Relaxed crystal structures

SbO2F (Cc), relaxed in r2SCANh:
{"group": "Cc", "cell": {"a": 8.591, "b": 5.153, "c": 5.449, "beta": 124.57}, "sites": [["Sb", "4a", 0, 0.2187, 0], ["O", "4a", 0.0653, 0.0772, 0.7486], ["O", "4a", 0.2405, 0.3778, 0.2627], ["F", "4a", 0.4325, 0.0549, 0.7495]]}

SbB2O4F (P31), relaxed in r2SCANh:
{"group": "P3_1", "cell": {"a": 6.758, "c": 6.364}, "sites": [["Sb", "3a", 0.4244, 0.3659, 0.646], ["B", "3a", 0.1232, 0.0258, -0.0131], ["B", "3a", 0.3955, 0.3656, 0.2065], ["O", "3a", 0.9555, 0.0682, 0.0926], ["O", "3a", 0.2124, 0.2793, 0.3677], ["O", "3a", 0.3532, 0.1893, 0.0552], ["O", "3a", 0.596, 0.433, 0.3448], ["F", "3a", 0.4167, 0.5573, 0.1035]]}

Sr2YSbO6 (P21/c), relaxed in r2SCANh:
{"group": "P2_1/n", "cell": {"a": 5.8, "b": 5.85, "c": 8.225, "beta": 90.23}, "sites": [["Sr", "4e", 0.5076, 0.5327, 0.2496], ["Y", "2c", 0, 0.5, 0], ["Sb", "2b", 0.5, 0, 0], ["O", "4e", 0.2294, 0.2001, 0.9615], ["O", "4e", 0.3029, 0.7282, 0.9589], ["O", "4e", 0.4249, 0.9799, 0.2346]]}

Ca2YSbO6 (R3), relaxed in r2SCANh:
{"group": "R3", "cell": {"a": 5.674, "c": 14.379}, "sites": [["Ca", "3a", 0, 0, 0.29], ["Ca", "3a", 0, 0, 0.7879], ["Y", "3a", 0, 0, 0.5154], ["Sb", "3a", 0, 0, 0.0096], ["O", "9b", 0.0634, 0.3242, 0.0809], ["O", "9b", 0.9552, 0.7042, 0.923]]}

Sr2LaSbO6 (R-3), relaxed in r2SCANh:
{"group": "R-3", "cell": {"a": 6.048, "c": 14.323}, "sites": [["Sr", "6c", 0, 0, 0.2623], ["La", "3a", 0, 0, 0], ["Sb", "3b", 0, 0, 0.5], ["O", "18f", 0.0408, 0.4335, 0.2473]]}

Ca2ScSbO6 (R3), relaxed in r2SCANh:
{"group": "R3", "cell": {"a": 5.567, "c": 13.724}, "sites": [["Ca", "3a", 0, 0, 0.283], ["Ca", "3a", 0, 0, 0.7838], ["Sc", "3a", 0, 0, 0.5185], ["Sb", "3a", 0, 0, 0.0162], ["O", "9b", 0.0798, 0.3301, 0.0924], ["O", "9b", 0.9294, 0.6862, 0.9291]]}

LiLa2SbO6 (P21/c), relaxed in r2SCANh:
{"group": "P2_1/n", "cell": {"a": 5.612, "b": 5.723, "c": 7.96, "beta": 89.76}, "sites": [["La", "4e", 0.5107, 0.5455, 0.251], ["Li", "2c", 0, 0.5, 0], ["Sb", "2b", 0.5, 0, 0], ["O", "4e", 0.2182, 0.1964, 0.9551], ["O", "4e", 0.3065, 0.7186, 0.9509], ["O", "4e", 0.4112, 0.9736, 0.2397]]}

NaLa2SbO6 (R-3), relaxed in r2SCANh:
{"group": "R-3", "cell": {"a": 5.862, "c": 13.768}, "sites": [["Na", "3a", 0, 0, 0], ["La", "6c", 0, 0, 0.2572], ["Sb", "3b", 0, 0, 0.5], ["O", "18f", 0.0373, 0.4204, 0.2495]]}

Ca2LuSbO6 (R3), relaxed in r2SCANh:
{"group": "R3", "cell": {"a": 5.642, "c": 14.182}, "sites": [["Ca", "3a", 0, 0, 0.2883], ["Ca", "3a", 0, 0, 0.787], ["Lu", "3a", 0, 0, 0.516], ["Sb", "3a", 0, 0, 0.0114], ["O", "9b", 0.0684, 0.3263, 0.084], ["O", "9b", 0.9475, 0.6989, 0.9245]]}

Ca2ScSbO6 (C2/m), relaxed in r2SCANh:
{"group": "I2/m", "cell": {"a": 5.562, "b": 5.59, "c": 7.841, "beta": 90.4}, "sites": [["Ca", "4i", 0.481, 0, 0.2514], ["Sb", "2a", 0, 0, 0], ["Sc", "2c", 0, 0, 0.5], ["O", "4i", 0.8981, 0, 0.2412], ["O", "8j", 0.2416, 0.2451, 0.0564]]}

Ca2YSbO6 (C2/m), relaxed in r2SCANh:
{"group": "I2/m", "cell": {"a": 5.684, "b": 5.751, "c": 8.073, "beta": 91.32}, "sites": [["Ca", "4i", 0.4736, 0, 0.2529], ["Sb", "2a", 0, 0, 0], ["Y", "2c", 0, 0, 0.5], ["O", "4i", 0.882, 0, 0.2306], ["O", "8j", 0.2323, 0.2392, 0.0662]]}

SbB2O4F (Pmn21), relaxed in r2SCANh:
{"group": "Pmn2_1", "cell": {"a": 9.258, "b": 5.273, "c": 4.313}, "sites": [["Sb", "2a", 0, 0.4814, 0.28], ["F", "2a", 0, 0.7619, 0.5689], ["B", "4b", 0.2155, 0.1036, 0.4302], ["O", "4b", 0.2013, 0.044, 0.1208], ["O", "4b", 0.1486, 0.3151, 0.535]]}

SbB2O4F (P1), relaxed in r2SCANh:
{"group": "P1", "cell": {"a": 4.523, "b": 4.381, "c": 4.548, "alpha": 83.09, "beta": 91.42, "gamma": 117.96}, "sites": [["Sb", "1a", 0.048, 0.097, 0.699], ["B", "1a", 0.3061, 0.617, 0.1608], ["B", "1a", 0.633, 0.2871, 0.133], ["O", "1a", 0.3622, -0.027, 0.0389], ["O", "1a", -0.0299, 0.3492, 0.0283], ["O", "1a", 0.5715, 0.57, 0.0364], ["O", "1a", 0.2755, 0.5655, 0.4728], ["F", "1a", 0.6321, 0.2382, 0.4554]]}
